Relaxed structures: R3m InSe(0001) on I41/a SrWO4(101)

5 cells of InSe(0001) on 2 of SrWO4(101), with [10-10] along [11-1]; the film is strained by +3.5% and −2.9% in the plane and −0.1% along its normal. The learned potential PET-MAD placed the film on the substrate, for up to three pairs of terminations. DFT then relaxed up to 6 Å on each side of the interface, with the rest of the substrate held and the rest of the film rigid, and the same atoms of each slab alone.

The interface (30 In, 64 O, 30 Se, 16 Sr and 16 W atoms), relaxed in r2SCAN+rVV10:
156
Lattice="-2.7031 6.5091 0 -8.1093 -6.5091 0 0 0 57.6" pbc="T T F"
O -6.47 -0.521 7.163
O -1.064 -0.521 7.163
Sr -8.046 1.385 7.451
Sr -2.64 1.385 7.451
O -4.751 -2.787 7.569
O -2.048 3.723 7.569
O -7.398 -3.788 8.086
O -4.695 2.721 8.086
W -5.406 -1.329 8.329
W -2.703 5.18 8.329
O -9.43 -0.219 8.647
O -4.024 -0.219 8.647
O -6.671 1.232 9.44
O -1.265 1.232 9.44
W -8.098 -4.045 9.685
W -5.394 2.464 9.685
O -6.233 -1.708 9.884
O -3.53 4.801 9.884
O -8.893 -2.622 10.417
O -3.487 -2.622 10.417
O -6.792 -4.62 10.764
O -4.089 1.89 10.764
Sr -8.111 -0.263 10.887
Sr -2.704 -0.263 10.887
Sr -5.406 -2.919 12.117
Sr -2.703 3.59 12.117
O -6.679 1.473 12.23
O -1.272 1.473 12.23
O -10.035 -0.531 12.6
O -4.629 -0.531 12.6
O -7.332 -1.426 13.009
O -1.926 -1.426 13.009
W -8.109 -5.613 13.347
W -5.406 0.896 13.347
O -6.837 -4.391 13.644
O -4.134 2.118 13.644
O -9.382 -3.019 14.28
O -3.975 -3.019 14.28
W -8.109 -1.797 14.577
W -2.703 -1.797 14.577
O -6.183 0.526 14.915
O -0.777 0.526 14.915
O -8.886 -0.369 15.323
O -3.48 -0.369 15.323
O -6.837 -2.373 15.694
O -4.134 4.136 15.694
Sr -8.109 2.019 15.806
Sr -2.703 2.019 15.806
Sr -5.406 -0.674 17.036
Sr -2.703 5.835 17.036
O -9.382 -2.791 17.148
O -3.975 -2.791 17.148
O -7.332 -4.795 17.518
O -4.629 1.714 17.518
O -7.332 0.819 17.927
O -1.926 0.819 17.927
W -8.109 -3.368 18.265
W -5.406 3.142 18.265
O -6.837 -2.146 18.561
O -4.134 4.364 18.561
O -9.382 -0.774 19.198
O -3.975 -0.774 19.198
W -8.109 0.448 19.494
W -2.703 0.448 19.494
O -8.886 -3.738 19.833
O -6.183 2.771 19.833
O -6.183 -4.633 20.242
O -3.48 1.876 20.242
O -6.846 -0.135 20.609
O -1.439 -0.133 20.608
Sr -2.702 4.257 20.745
Sr -5.402 -2.253 20.754
Sr -8.106 -4.91 21.937
Sr -5.406 1.597 21.941
O -4.017 -0.551 22.1
O -9.422 -0.547 22.089
O -4.619 3.958 22.44
O -7.313 -2.551 22.465
O -1.874 3.043 22.918
O -4.575 -3.456 22.962
W -8.121 -1.121 23.175
W -2.709 -1.126 23.177
O -6.849 0.117 23.421
O -1.45 0.128 23.413
O -6.782 -4.95 24.19
O -4.077 1.555 24.181
W -5.406 -3.839 24.508
W -2.713 2.689 24.468
O -8.832 -1.392 24.768
O -3.415 -1.393 24.774
O -3.398 4.155 25.178
O -6.053 -2.394 25.302
Sr -5.449 -0.046 25.408
Sr -0.064 -0.018 25.399
O -7.034 1.876 25.675
O -1.632 1.943 25.664
Se -7.667 -4.221 28.193
Se -3.901 -2.893 28.184
Se -3.425 0.988 28.24
Se -7.173 -0.322 28.302
Se -2.848 4.931 28.327
In -1.856 2.735 29.442
In -6.168 -2.47 29.487
In -2.495 -1.149 29.526
In -5.706 1.506 29.515
In -9.473 0.202 29.56
In -6.216 -2.443 32.281
In -2.435 -1.131 32.301
In -9.455 0.174 32.323
In -5.679 1.475 32.297
In -1.893 2.766 32.263
Se -7.704 -4.205 33.551
Se -3.919 -2.903 33.551
Se -7.163 -0.3 33.551
Se -3.379 1.002 33.551
Se -2.838 4.908 33.551
Se -8.62 -2.049 36.658
Se -4.836 -0.748 36.658
Se -1.051 0.554 36.658
Se -8.079 1.856 36.658
Se -4.295 3.158 36.658
In -7.673 -4.184 37.917
In -3.889 -2.883 37.917
In -7.133 -0.279 37.917
In -3.348 1.023 37.917
In -2.808 4.928 37.917
In -7.661 -4.173 40.708
In -3.877 -2.871 40.708
In -7.121 -0.267 40.708
In -3.336 1.035 40.708
In -2.796 4.94 40.708
Se -8.605 -2.035 41.972
Se -4.82 -0.733 41.972
Se -1.036 0.568 41.972
Se -8.064 1.87 41.972
Se -4.28 3.172 41.972
Se -6.277 -2.483 45.078
Se -2.493 -1.181 45.078
Se -9.521 0.12 45.078
Se -5.737 1.422 45.078
Se -1.952 2.724 45.078
In -8.574 -2.015 46.338
In -4.79 -0.713 46.338
In -1.006 0.589 46.338
In -8.034 1.891 46.338
In -4.249 3.193 46.338
In -8.584 -2.019 49.13
In -4.8 -0.718 49.13
In -1.015 0.584 49.13
In -8.043 1.886 49.13
In -4.259 3.188 49.13
Se -6.284 -2.487 50.395
Se -2.499 -1.185 50.395
Se -9.527 0.117 50.395
Se -5.743 1.419 50.395
Se -1.959 2.72 50.395

The strained slab of R3m InSe(0001) alone (30 In and 30 Se atoms), relaxed in r2SCAN+rVV10:
60
Lattice="-2.7031 6.5091 0 -8.1093 -6.5091 0 0 0 35.84" pbc="T T F"
Se -7.702 -4.2 6.843
Se -3.918 -2.899 6.842
Se -7.164 -0.293 6.841
Se -3.378 1.007 6.84
Se -2.837 4.912 6.842
In -6.217 -2.43 8.103
In -2.432 -1.13 8.104
In -9.461 0.172 8.105
In -5.675 1.474 8.104
In -1.892 2.775 8.104
In -6.22 -2.425 10.896
In -2.436 -1.124 10.896
In -9.465 0.178 10.897
In -5.681 1.481 10.896
In -1.896 2.782 10.897
Se -7.707 -4.196 12.155
Se -3.922 -2.894 12.155
Se -7.166 -0.29 12.155
Se -3.382 1.012 12.155
Se -2.841 4.917 12.155
Se -8.623 -2.04 15.262
Se -4.839 -0.738 15.262
Se -1.054 0.564 15.262
Se -8.082 1.865 15.262
Se -4.298 3.167 15.262
In -7.676 -4.175 16.522
In -3.892 -2.873 16.522
In -7.136 -0.27 16.522
In -3.351 1.032 16.522
In -2.811 4.938 16.522
In -7.665 -4.163 19.313
In -3.88 -2.861 19.313
In -7.124 -0.258 19.313
In -3.34 1.044 19.313
In -2.799 4.95 19.313
Se -8.608 -2.026 20.576
Se -4.824 -0.724 20.576
Se -1.039 0.578 20.576
Se -8.067 1.88 20.576
Se -4.283 3.181 20.576
Se -6.28 -2.474 23.683
Se -2.496 -1.172 23.683
Se -9.524 0.13 23.683
Se -5.74 1.431 23.683
Se -1.956 2.733 23.683
In -8.577 -2.005 24.942
In -4.793 -0.704 24.942
In -1.009 0.598 24.942
In -8.037 1.9 24.942
In -4.252 3.202 24.942
In -8.587 -2.01 27.734
In -4.803 -0.708 27.734
In -1.018 0.594 27.734
In -8.046 1.895 27.734
In -4.262 3.197 27.734
Se -6.287 -2.478 29
Se -2.503 -1.176 29
Se -9.531 0.126 29
Se -5.746 1.428 29
Se -1.962 2.73 29
